Relaxed structures from a DFT study of Mn at the Σ5 (001) twist grain boundary in fcc Rh

They can include metastable forms and reference structures, such as a clean host or a free molecule. Learned potentials proposed many of the starting structures, and made any amorphous part.

A periodic cell (MnRh149, net moment 2 μB), relaxed in r2SCAN with the first 20 atoms held:
150
Lattice="6.0093 6.0093 0 -6.0093 6.0093 0 -1.7949 2.9904 29.013" pbc="T T T"
Rh 1.199 3.612 0.053
Rh 1.199 9.621 0.053
Rh -1.803 6.61 1.849
Rh 4.206 6.611 1.849
Rh 0.623 1.818 2.097
Rh -0.586 4.186 2.097
Rh -4.228 5.393 2.096
Rh 1.781 5.392 2.096
Rh 0.623 7.827 2.097
Rh -3.02 9.035 2.098
Rh 2.989 9.035 2.098
Rh -0.586 10.195 2.097
Rh -1.814 4.178 28.816
Rh -4.18 5.386 28.814
Rh -3.021 7.82 28.818
Rh 2.988 7.82 28.818
Rh -5.389 9.029 28.817
Rh 0.62 9.029 28.817
Rh -1.814 10.187 28.816
Rh -4.18 11.394 28.814
Rh -1.205 2.392 3.914
Rh -2.401 4.822 3.917
Rh 3.608 4.824 3.916
Rh -0.014 6.013 3.916
Rh -3.596 7.206 3.916
Rh 2.413 7.207 3.917
Rh -1.207 8.401 3.914
Rh -0.014 12.022 3.916
Rh 1.202 3.607 3.954
Rh 1.201 9.616 3.954
Rh 0.602 1.795 5.829
Rh -0.609 4.21 5.83
Rh -4.208 5.413 5.833
Rh 1.804 5.418 5.835
Rh -1.805 6.61 5.83
Rh 4.207 6.614 5.831
Rh 0.597 7.806 5.83
Rh -2.999 9.013 5.825
Rh 3.01 9.012 5.826
Rh -0.614 10.221 5.83
Rh -1.202 2.401 7.723
Rh 1.193 3.609 7.732
Rh -2.413 4.805 7.729
Rh -0.003 6.011 7.736
Rh -3.609 7.224 7.723
Rh 2.406 7.218 7.731
Rh -1.197 8.413 7.727
Rh 1.198 9.622 7.73
Rh -2.407 10.81 7.726
Rh -0.002 12.02 7.73
Rh -0.604 4.22 9.626
Rh -4.208 5.408 9.629
Rh 1.797 5.414 9.631
Rh -1.807 6.605 9.624
Rh 4.2 6.609 9.627
Rh -5.399 7.814 9.629
Rh 0.6 7.807 9.634
Rh -3.016 9.02 9.631
Rh 2.993 9.017 9.632
Rh -0.608 10.226 9.63
Rh -1.192 2.422 11.503
Rh 1.198 3.626 11.546
Rh -2.409 4.82 11.544
Rh -3.599 7.189 11.541
Rh 2.392 7.197 11.549
Rh -1.205 8.411 11.504
Rh 1.192 9.617 11.544
Rh -2.432 10.835 11.542
Rh 0.011 12.02 11.541
Mn 0.022 6.01 11.554
Rh -0.621 4.197 13.36
Rh -1.788 6.628 13.356
Rh 4.226 6.638 13.361
Rh -5.421 7.836 13.36
Rh 0.577 7.843 13.362
Rh -2.992 8.997 13.357
Rh 3.021 8.995 13.358
Rh -0.632 10.208 13.36
Rh -4.208 5.403 13.606
Rh 1.812 5.412 13.607
Rh -1.192 2.39 15.412
Rh -1.193 8.4 15.407
Rh -4.771 7.183 15.648
Rh 1.238 7.183 15.645
Rh 0.029 4.818 15.653
Rh -2.402 5.971 15.656
Rh -3.616 9.616 15.656
Rh 2.389 9.619 15.653
Rh 0.026 10.826 15.654
Rh -2.405 11.981 15.655
Rh -1.79 4.183 17.469
Rh -4.198 5.397 17.509
Rh 1.814 5.397 17.508
Rh -0.592 6.614 17.47
Rh -2.982 7.803 17.472
Rh 3.028 7.806 17.471
Rh -5.41 8.998 17.47
Rh 0.599 8.997 17.472
Rh -1.79 10.189 17.473
Rh -0.594 12.622 17.469
Rh -1.192 2.394 19.386
Rh 0.001 4.795 19.384
Rh -2.387 6.001 19.384
Rh -4.801 7.207 19.386
Rh 1.21 7.207 19.386
Rh -1.191 8.401 19.388
Rh -3.594 9.596 19.385
Rh 2.415 9.596 19.384
Rh 0.001 10.805 19.384
Rh -2.386 12.011 19.384
Rh -1.8 4.197 21.283
Rh -4.198 5.399 21.285
Rh 1.811 5.399 21.285
Rh -0.587 6.6 21.287
Rh -2.996 7.796 21.283
Rh 3.014 7.796 21.283
Rh -5.402 9.01 21.282
Rh 0.609 9.009 21.283
Rh -1.8 10.206 21.282
Rh -0.586 12.61 21.288
Rh 0.013 4.798 23.186
Rh -2.395 5.994 23.186
Rh -4.801 7.208 23.186
Rh 1.209 7.208 23.186
Rh -7.21 8.403 23.182
Rh -1.201 8.403 23.181
Rh -3.599 9.605 23.183
Rh 2.411 9.605 23.183
Rh 0.013 10.807 23.186
Rh -2.396 12.004 23.186
Rh -1.787 4.199 25.084
Rh -4.202 5.408 25.085
Rh -0.596 6.602 25.082
Rh -2.996 7.797 25.083
Rh 3.013 7.796 25.083
Rh -5.41 9.003 25.085
Rh 0.599 9.003 25.084
Rh -1.788 10.209 25.084
Rh -4.202 11.417 25.084
Rh -0.596 12.611 25.082
Rh 0.002 4.813 26.999
Rh -2.386 6.006 26.997
Rh -4.815 7.199 26.998
Rh 1.194 7.199 26.998
Rh -7.202 8.392 26.999
Rh -1.193 8.392 26.999
Rh -3.6 9.607 26.96
Rh 2.409 9.607 26.96
Rh 0.002 10.822 26.998
Rh -2.386 12.015 26.997

A periodic cell (MnRh149, net moment 2.1 μB), relaxed in r2SCAN with the first 20 atoms held:
150
Lattice="6.0093 6.0093 0 -6.0093 6.0093 0 -1.7949 2.9904 29.013" pbc="T T T"
Rh 1.199 3.612 0.053
Rh 1.199 9.621 0.053
Rh -1.803 6.61 1.849
Rh 4.206 6.611 1.849
Rh 0.623 1.818 2.097
Rh -0.586 4.186 2.097
Rh -4.228 5.393 2.096
Rh 1.781 5.392 2.096
Rh 0.623 7.827 2.097
Rh -3.02 9.035 2.098
Rh 2.989 9.035 2.098
Rh -0.586 10.195 2.097
Rh -1.814 4.178 28.816
Rh -4.18 5.386 28.814
Rh -3.021 7.82 28.818
Rh 2.988 7.82 28.818
Rh -5.389 9.029 28.817
Rh 0.62 9.029 28.817
Rh -1.814 10.187 28.816
Rh -4.18 11.394 28.814
Rh -1.205 2.391 3.913
Rh -2.398 4.822 3.916
Rh 3.608 4.822 3.917
Rh -0.012 6.012 3.917
Rh -3.595 7.206 3.917
Rh 2.414 7.208 3.916
Rh -1.206 8.4 3.913
Rh -0.015 12.021 3.917
Rh 1.204 3.604 3.955
Rh 1.203 9.616 3.955
Rh 0.598 1.793 5.83
Rh -0.605 4.208 5.829
Rh -4.204 5.416 5.831
Rh 1.805 5.416 5.831
Rh -1.801 6.61 5.831
Rh 4.204 6.611 5.83
Rh 0.599 7.806 5.83
Rh -2.997 9.011 5.83
Rh 3.013 9.015 5.829
Rh -0.61 10.218 5.83
Rh -1.195 2.404 7.725
Rh 1.19 3.611 7.728
Rh -2.414 4.797 7.724
Rh -0.001 6.012 7.731
Rh -3.597 7.218 7.732
Rh 2.415 7.214 7.725
Rh -1.196 8.414 7.734
Rh 1.194 9.616 7.734
Rh -2.41 10.81 7.731
Rh 0.004 12.024 7.725
Rh -0.595 4.216 9.628
Rh -4.207 5.41 9.63
Rh 1.802 5.41 9.63
Rh -1.803 6.607 9.632
Rh 4.199 6.603 9.623
Rh -5.4 7.807 9.628
Rh 0.604 7.814 9.637
Rh -3.009 9.015 9.637
Rh 2.996 9.022 9.628
Rh -0.603 10.221 9.637
Rh -1.203 2.404 11.499
Rh 1.215 3.604 11.543
Rh -2.399 4.823 11.54
Rh 0.015 6.011 11.546
Rh -3.607 7.195 11.546
Rh 2.39 7.213 11.54
Mn -1.202 8.414 11.48
Rh 1.203 9.632 11.548
Rh -2.417 10.82 11.545
Rh -0.003 12.008 11.54
Rh -2.978 8.99 13.349
Rh -0.615 4.189 13.361
Rh -1.78 6.636 13.351
Rh 4.219 6.631 13.361
Rh -5.428 7.829 13.361
Rh 0.576 7.839 13.352
Rh 3.025 9.001 13.359
Rh -0.625 10.194 13.352
Rh -4.205 5.409 13.601
Rh 1.803 5.408 13.601
Rh -1.198 2.396 15.413
Rh -1.198 8.404 15.4
Rh -4.78 7.186 15.649
Rh 1.23 7.184 15.646
Rh -3.625 9.624 15.649
Rh 0.02 4.82 15.655
Rh -2.416 5.978 15.651
Rh 2.385 9.622 15.652
Rh 0.022 10.83 15.653
Rh -2.413 11.988 15.653
Rh -1.796 4.184 17.47
Rh -4.202 5.4 17.506
Rh 1.808 5.4 17.506
Rh -0.599 6.616 17.468
Rh -2.986 7.808 17.469
Rh 3.022 7.807 17.471
Rh -5.416 9.002 17.471
Rh 0.592 9.001 17.47
Rh -1.796 10.192 17.468
Rh -0.599 12.624 17.47
Rh -1.196 2.395 19.387
Rh -0.004 4.798 19.383
Rh -2.391 6.003 19.383
Rh -4.805 7.209 19.385
Rh 1.205 7.21 19.385
Rh -1.196 8.404 19.384
Rh -3.599 9.598 19.383
Rh 2.41 9.599 19.383
Rh -0.005 10.807 19.383
Rh -2.392 12.012 19.383
Rh -1.804 4.199 21.282
Rh -4.202 5.401 21.285
Rh 1.807 5.401 21.285
Rh -0.59 6.602 21.287
Rh -3 7.797 21.282
Rh 3.01 7.798 21.282
Rh -5.405 9.011 21.282
Rh 0.604 9.011 21.282
Rh -1.804 10.208 21.282
Rh -0.59 12.611 21.286
Rh 0.01 4.799 23.185
Rh -2.398 5.996 23.185
Rh -4.804 7.209 23.185
Rh 1.206 7.21 23.185
Rh -7.213 8.405 23.181
Rh -1.204 8.405 23.181
Rh -3.601 9.606 23.182
Rh 2.408 9.606 23.182
Rh 0.01 10.808 23.185
Rh -2.398 12.005 23.186
Rh -1.79 4.2 25.084
Rh -4.204 5.409 25.084
Rh -0.598 6.603 25.082
Rh -2.999 7.798 25.082
Rh 3.011 7.797 25.082
Rh -5.412 9.004 25.084
Rh 0.598 9.004 25.084
Rh -1.79 10.21 25.084
Rh -4.205 11.418 25.084
Rh -0.598 12.612 25.082
Rh 0.001 4.813 26.998
Rh -2.387 6.006 26.997
Rh -4.816 7.2 26.998
Rh 1.193 7.2 26.997
Rh -7.204 8.392 26.999
Rh -1.194 8.392 26.999
Rh -3.601 9.607 26.959
Rh 2.408 9.607 26.96
Rh 0.001 10.823 26.998
Rh -2.387 12.015 26.997

A periodic cell (MnRh149, net moment 3.2 μB), relaxed in r2SCAN with the first 20 atoms held:
150
Lattice="6.0093 6.0093 0 -6.0093 6.0093 0 -1.7949 2.9904 29.013" pbc="T T T"
Rh 1.199 3.612 0.053
Rh 1.199 9.621 0.053
Rh -1.803 6.61 1.849
Rh 4.206 6.611 1.849
Rh 0.623 1.818 2.097
Rh -0.586 4.186 2.097
Rh -4.228 5.393 2.096
Rh 1.781 5.392 2.096
Rh 0.623 7.827 2.097
Rh -3.02 9.035 2.098
Rh 2.989 9.035 2.098
Rh -0.586 10.195 2.097
Rh -1.814 4.178 28.816
Rh -4.18 5.386 28.814
Rh -3.021 7.82 28.818
Rh 2.988 7.82 28.818
Rh -5.389 9.029 28.817
Rh 0.62 9.029 28.817
Rh -1.814 10.187 28.816
Rh -4.18 11.394 28.814
Rh -1.206 2.391 3.913
Rh -2.401 4.822 3.916
Rh 3.609 4.822 3.915
Rh -0.013 6.012 3.915
Rh -3.595 7.207 3.915
Rh 2.414 7.206 3.916
Rh -1.206 8.401 3.914
Rh -0.012 12.021 3.916
Rh 1.203 3.606 3.954
Rh 1.203 9.616 3.953
Rh 0.599 1.795 5.827
Rh -0.608 4.209 5.827
Rh -4.204 5.416 5.83
Rh 1.805 5.416 5.83
Rh -1.802 6.61 5.828
Rh 4.206 6.61 5.827
Rh 0.6 7.806 5.827
Rh -2.998 9.011 5.827
Rh 3.012 9.013 5.826
Rh -0.609 10.218 5.827
Rh -1.196 2.404 7.722
Rh 1.196 3.605 7.73
Rh -2.409 4.803 7.726
Rh 0 6.009 7.727
Rh -3.6 7.217 7.728
Rh 2.409 7.219 7.728
Rh -1.196 8.414 7.724
Rh 1.196 9.617 7.731
Rh -2.411 10.813 7.727
Rh -0.002 12.019 7.727
Rh -0.598 4.214 9.629
Rh -4.208 5.41 9.627
Rh 1.802 5.41 9.626
Rh -1.805 6.603 9.623
Rh 4.201 6.606 9.624
Rh -5.403 7.808 9.63
Rh 0.609 7.812 9.628
Rh -3.013 9.017 9.628
Rh 2.998 9.02 9.63
Rh -0.601 10.226 9.628
Rh -1.204 2.404 11.504
Rh 1.199 3.619 11.537
Rh -2.415 4.807 11.535
Rh 0.012 6.01 11.542
Rh -3.608 7.198 11.542
Rh 2.405 7.199 11.534
Rh -1.204 8.413 11.503
Rh 1.204 9.63 11.545
Rh -2.415 10.821 11.542
Rh 0.012 12.024 11.536
Rh -0.619 4.192 13.361
Rh -1.786 6.629 13.357
Rh 4.221 6.629 13.361
Rh -5.425 7.833 13.363
Rh 0.583 7.832 13.356
Rh -2.987 8.998 13.354
Rh 3.022 8.996 13.361
Rh -0.62 10.2 13.357
Rh -4.207 5.408 13.602
Rh 1.802 5.409 13.602
Rh -1.198 2.396 15.416
Mn -1.198 8.406 15.408
Rh -2.415 5.965 15.648
Rh 1.242 7.188 15.645
Rh -3.639 9.622 15.647
Rh 0.004 4.838 15.657
Rh -4.766 7.202 15.654
Rh 2.37 9.608 15.656
Rh 0.022 10.845 15.65
Rh -2.398 11.972 15.655
Rh -1.801 4.186 17.474
Rh -4.202 5.4 17.511
Rh 1.807 5.4 17.509
Rh -0.596 6.621 17.471
Rh -2.982 7.806 17.472
Rh 3.021 7.802 17.474
Rh -5.415 9.007 17.474
Rh 0.588 9.004 17.474
Rh -1.799 10.188 17.472
Rh -0.595 12.623 17.474
Rh -1.196 2.395 19.393
Rh 0.001 4.791 19.391
Rh -2.389 6.005 19.386
Rh -4.813 7.205 19.393
Rh 1.203 7.212 19.387
Rh -1.197 8.405 19.387
Rh -3.598 9.597 19.386
Rh 2.418 9.604 19.391
Rh -0.007 10.806 19.386
Rh -2.397 12.02 19.391
Rh -1.806 4.198 21.286
Rh -4.202 5.401 21.288
Rh 1.807 5.402 21.288
Rh -0.591 6.602 21.288
Rh -3.001 7.798 21.283
Rh 3.01 7.796 21.285
Rh -5.406 9.013 21.285
Rh 0.605 9.011 21.283
Rh -1.803 10.209 21.283
Rh -0.589 12.613 21.29
Rh 0.009 4.8 23.188
Rh -2.399 5.996 23.187
Rh -4.803 7.211 23.188
Rh 1.205 7.209 23.187
Rh -7.213 8.405 23.185
Rh -1.204 8.405 23.182
Rh -3.601 9.608 23.184
Rh 2.407 9.605 23.185
Rh 0.011 10.809 23.187
Rh -2.397 12.005 23.188
Rh -1.79 4.2 25.086
Rh -4.204 5.409 25.087
Rh -0.599 6.603 25.083
Rh -2.999 7.799 25.083
Rh 3.011 7.797 25.084
Rh -5.413 9.005 25.086
Rh 0.597 9.003 25.085
Rh -1.789 10.21 25.085
Rh -4.205 11.418 25.087
Rh -0.597 12.613 25.084
Rh 0.001 4.814 26.999
Rh -2.387 6.007 26.998
Rh -4.816 7.2 26.998
Rh 1.192 7.2 26.999
Rh -7.203 8.392 27
Rh -1.194 8.393 26.999
Rh -3.601 9.607 26.961
Rh 2.408 9.607 26.961
Rh 0.001 10.823 26.999
Rh -2.387 12.015 26.998

A periodic cell (MnRh149, net moment 2.4 μB), relaxed in r2SCAN with the first 20 atoms held:
150
Lattice="6.0093 6.0093 0 -6.0093 6.0093 0 -1.7949 2.9904 29.013" pbc="T T T"
Rh 1.199 3.612 0.053
Rh 1.199 9.621 0.053
Rh -1.803 6.61 1.849
Rh 4.206 6.611 1.849
Rh 0.623 1.818 2.097
Rh -0.586 4.186 2.097
Rh -4.228 5.393 2.096
Rh 1.781 5.392 2.096
Rh 0.623 7.827 2.097
Rh -3.02 9.035 2.098
Rh 2.989 9.035 2.098
Rh -0.586 10.195 2.097
Rh -1.814 4.178 28.816
Rh -4.18 5.386 28.814
Rh -3.021 7.82 28.818
Rh 2.988 7.82 28.818
Rh -5.389 9.029 28.817
Rh 0.62 9.029 28.817
Rh -1.814 10.187 28.816
Rh -4.18 11.394 28.814
Rh -1.206 2.392 3.914
Rh -2.4 4.823 3.916
Rh 3.612 4.821 3.917
Rh -0.012 6.012 3.917
Rh -3.593 7.208 3.916
Rh 2.415 7.205 3.917
Rh -1.204 8.401 3.914
Rh -0.011 12.023 3.917
Rh 1.204 3.607 3.952
Rh 1.204 9.616 3.952
Rh 0.602 1.798 5.829
Rh -0.608 4.209 5.828
Rh -4.203 5.419 5.832
Rh 1.807 5.416 5.834
Rh -1.8 6.611 5.828
Rh 4.209 6.611 5.829
Rh 0.603 7.804 5.827
Rh -2.993 9.014 5.828
Rh 3.013 9.014 5.827
Rh -0.606 10.219 5.828
Rh -1.193 2.406 7.727
Rh 1.199 3.607 7.731
Rh -2.412 4.806 7.73
Rh 0.001 6.005 7.73
Rh -3.595 7.224 7.731
Rh 2.412 7.219 7.731
Rh -1.188 8.414 7.729
Rh 1.199 9.618 7.73
Rh -2.408 10.814 7.73
Rh 0.004 12.021 7.73
Rh -0.591 4.222 9.627
Rh -4.193 5.406 9.624
Rh 1.809 5.414 9.632
Rh -1.801 6.603 9.624
Rh 4.207 6.606 9.63
Rh -5.4 7.811 9.635
Rh 0.601 7.818 9.619
Rh -3.012 9.012 9.629
Rh 3.001 9.014 9.634
Rh -0.598 10.232 9.632
Rh -1.202 2.397 11.503
Rh 1.21 3.627 11.545
Rh -2.414 4.812 11.542
Rh 0.021 6.008 11.543
Rh -3.607 7.205 11.543
Rh 2.406 7.198 11.544
Rh -1.192 8.416 11.5
Rh 1.207 9.632 11.548
Rh -2.406 10.837 11.544
Rh 0.018 12.024 11.539
Rh -0.63 4.187 13.362
Rh -1.779 6.631 13.359
Mn 4.26 6.64 13.401
Rh 0.6 7.827 13.357
Rh -5.407 7.854 13.365
Rh -2.969 9.011 13.353
Rh 3.03 8.997 13.358
Rh -0.622 10.197 13.364
Rh -4.226 5.428 13.598
Rh 1.812 5.419 13.596
Rh -1.212 2.38 15.406
Rh -1.202 8.403 15.412
Rh -2.423 5.973 15.648
Rh 1.23 7.184 15.649
Rh -3.637 9.616 15.646
Rh 0.016 4.82 15.653
Rh -4.794 7.179 15.653
Rh 2.383 9.62 15.655
Rh 0.01 10.831 15.657
Rh -2.421 11.979 15.655
Rh -1.803 4.186 17.473
Rh -4.21 5.395 17.509
Rh 1.792 5.391 17.512
Rh -0.605 6.614 17.466
Rh -2.995 7.803 17.468
Rh 3.019 7.803 17.469
Rh -5.423 8.999 17.47
Rh 0.59 8.997 17.472
Rh -1.802 10.184 17.47
Rh -0.607 12.622 17.47
Rh -1.202 2.392 19.386
Rh -0.01 4.795 19.385
Rh -2.396 6.002 19.384
Rh -4.809 7.207 19.387
Rh 1.198 7.207 19.387
Rh -1.203 8.402 19.385
Rh -3.605 9.594 19.384
Rh 2.405 9.596 19.384
Rh -0.011 10.804 19.384
Rh -2.398 12.01 19.382
Rh -1.807 4.197 21.282
Rh -4.207 5.398 21.286
Rh 1.803 5.399 21.286
Rh -0.595 6.601 21.288
Rh -3.004 7.795 21.283
Rh 3.005 7.796 21.282
Rh -5.41 9.009 21.283
Rh 0.599 9.009 21.283
Rh -1.809 10.206 21.282
Rh -0.596 12.609 21.287
Rh 0.007 4.798 23.187
Rh -2.402 5.994 23.186
Rh -4.807 7.207 23.186
Rh 1.202 7.208 23.186
Rh -7.217 8.403 23.181
Rh -1.208 8.403 23.182
Rh -3.605 9.605 23.184
Rh 2.404 9.604 23.184
Rh 0.006 10.807 23.186
Rh -2.402 12.004 23.186
Rh -1.792 4.199 25.084
Rh -4.207 5.407 25.084
Rh -0.6 6.602 25.082
Rh -3.001 7.796 25.083
Rh 3.009 7.796 25.083
Rh -5.415 9.002 25.085
Rh 0.595 9.003 25.085
Rh -1.792 10.208 25.084
Rh -4.207 11.417 25.084
Rh -0.6 12.611 25.082
Rh -0.001 4.813 26.999
Rh -2.388 6.005 26.997
Rh -4.818 7.199 26.998
Rh 1.191 7.199 26.998
Rh -7.204 8.392 26.999
Rh -1.195 8.392 26.999
Rh -3.602 9.607 26.96
Rh 2.407 9.607 26.96
Rh -0.001 10.822 26.999
Rh -2.388 12.015 26.997

A periodic cell (MnRh149, net moment 2.4 μB), relaxed in r2SCAN with the first 20 atoms held:
150
Lattice="6.0093 6.0093 0 -6.0093 6.0093 0 -1.7949 2.9904 29.013" pbc="T T T"
Rh 1.199 3.612 0.053
Rh 1.199 9.621 0.053
Rh -1.803 6.61 1.849
Rh 4.206 6.611 1.849
Rh 0.623 1.818 2.097
Rh -0.586 4.186 2.097
Rh -4.228 5.393 2.096
Rh 1.781 5.392 2.096
Rh 0.623 7.827 2.097
Rh -3.02 9.035 2.098
Rh 2.989 9.035 2.098
Rh -0.586 10.195 2.097
Rh -1.814 4.178 28.816
Rh -4.18 5.386 28.814
Rh -3.021 7.82 28.818
Rh 2.988 7.82 28.818
Rh -5.389 9.029 28.817
Rh 0.62 9.029 28.817
Rh -1.814 10.187 28.816
Rh -4.18 11.394 28.814
Rh -1.206 2.39 3.914
Rh -2.399 4.82 3.917
Rh 3.608 4.821 3.917
Rh -0.012 6.012 3.913
Rh -3.593 7.205 3.916
Rh 2.414 7.206 3.916
Rh -1.205 8.401 3.915
Rh -0.012 12.021 3.914
Rh 1.203 3.604 3.955
Rh 1.204 9.616 3.954
Rh 0.601 1.794 5.828
Rh -0.607 4.205 5.829
Rh -4.201 5.416 5.833
Rh 1.805 5.414 5.834
Rh -1.8 6.608 5.829
Rh 4.206 6.607 5.828
Rh 0.601 7.804 5.828
Rh -2.996 9.01 5.828
Rh 3.013 9.011 5.827
Rh -0.607 10.217 5.828
Rh -1.195 2.397 7.729
Rh 1.197 3.604 7.734
Rh -2.404 4.799 7.73
Rh 0.001 6.008 7.728
Rh -3.597 7.215 7.731
Rh 2.405 7.217 7.73
Rh -1.193 8.412 7.727
Rh 1.198 9.618 7.734
Rh -2.409 10.811 7.73
Rh 0.002 12.016 7.726
Rh -0.605 4.216 9.628
Rh -4.211 5.397 9.624
Rh 1.807 5.405 9.631
Rh -1.805 6.604 9.629
Rh 4.212 6.612 9.614
Rh -5.393 7.81 9.632
Rh 0.616 7.803 9.627
Rh -3.01 9.015 9.636
Rh 2.996 9.015 9.63
Rh -0.603 10.222 9.634
Rh -1.2 2.394 11.499
Rh 1.22 3.612 11.547
Rh -2.407 4.811 11.543
Rh 0.019 6.005 11.543
Rh -3.602 7.193 11.538
Rh 2.399 7.191 11.542
Rh -1.211 8.414 11.503
Rh 1.203 9.631 11.545
Rh -2.415 10.818 11.544
Rh 0.015 12.018 11.546
Rh -0.604 4.174 13.355
Rh -1.764 6.611 13.365
Rh 4.218 6.615 13.357
Rh -5.427 7.838 13.365
Rh 0.579 7.846 13.363
Mn -2.974 8.962 13.399
Rh 3.025 8.99 13.356
Rh -0.621 10.195 13.362
Rh -4.187 5.429 13.598
Rh 1.815 5.4 13.595
Rh -1.201 2.399 15.413
Rh -1.212 8.417 15.405
Rh 0.013 4.832 15.65
Rh 1.229 7.189 15.648
Rh 2.381 9.631 15.647
Rh -2.421 5.991 15.657
Rh -4.78 7.194 15.651
Rh -3.635 9.628 15.653
Rh 0.019 10.831 15.658
Rh -2.415 11.984 15.651
Rh -1.801 4.191 17.468
Rh -4.207 5.406 17.509
Rh 1.799 5.414 17.512
Rh -0.602 6.621 17.468
Rh -2.99 7.815 17.47
Rh 3.022 7.811 17.466
Rh -5.426 9.006 17.472
Rh 0.595 9.007 17.474
Rh -1.801 10.195 17.468
Rh -0.604 12.627 17.47
Rh -1.199 2.4 19.385
Rh -0.009 4.803 19.384
Rh -2.394 6.007 19.385
Rh -4.808 7.215 19.386
Rh 1.202 7.214 19.387
Rh -1.199 8.409 19.386
Rh -3.602 9.604 19.383
Rh 2.408 9.602 19.384
Rh -0.007 10.812 19.384
Rh -2.394 12.018 19.384
Rh -1.807 4.202 21.283
Rh -4.205 5.405 21.286
Rh 1.805 5.404 21.286
Rh -0.593 6.606 21.288
Rh -3.002 7.802 21.282
Rh 3.007 7.802 21.283
Rh -5.407 9.015 21.282
Rh 0.602 9.014 21.282
Rh -1.805 10.212 21.282
Rh -0.593 12.616 21.288
Rh 0.008 4.803 23.187
Rh -2.4 5.999 23.186
Rh -4.806 7.213 23.186
Rh 1.204 7.212 23.187
Rh -7.215 8.409 23.182
Rh -1.206 8.408 23.181
Rh -3.603 9.609 23.183
Rh 2.406 9.609 23.183
Rh 0.008 10.812 23.186
Rh -2.4 12.008 23.186
Rh -1.791 4.202 25.084
Rh -4.206 5.411 25.084
Rh -0.599 6.605 25.082
Rh -3 7.8 25.082
Rh 3.01 7.8 25.083
Rh -5.413 9.006 25.085
Rh 0.596 9.006 25.085
Rh -1.791 10.211 25.084
Rh -4.206 11.42 25.084
Rh -0.599 12.614 25.082
Rh 0 4.815 26.999
Rh -2.388 6.007 26.997
Rh -4.817 7.201 26.998
Rh 1.193 7.201 26.998
Rh -7.204 8.393 26.999
Rh -1.195 8.393 26.999
Rh -3.602 9.608 26.96
Rh 2.407 9.608 26.96
Rh 0 10.824 26.999
Rh -2.388 12.017 26.997
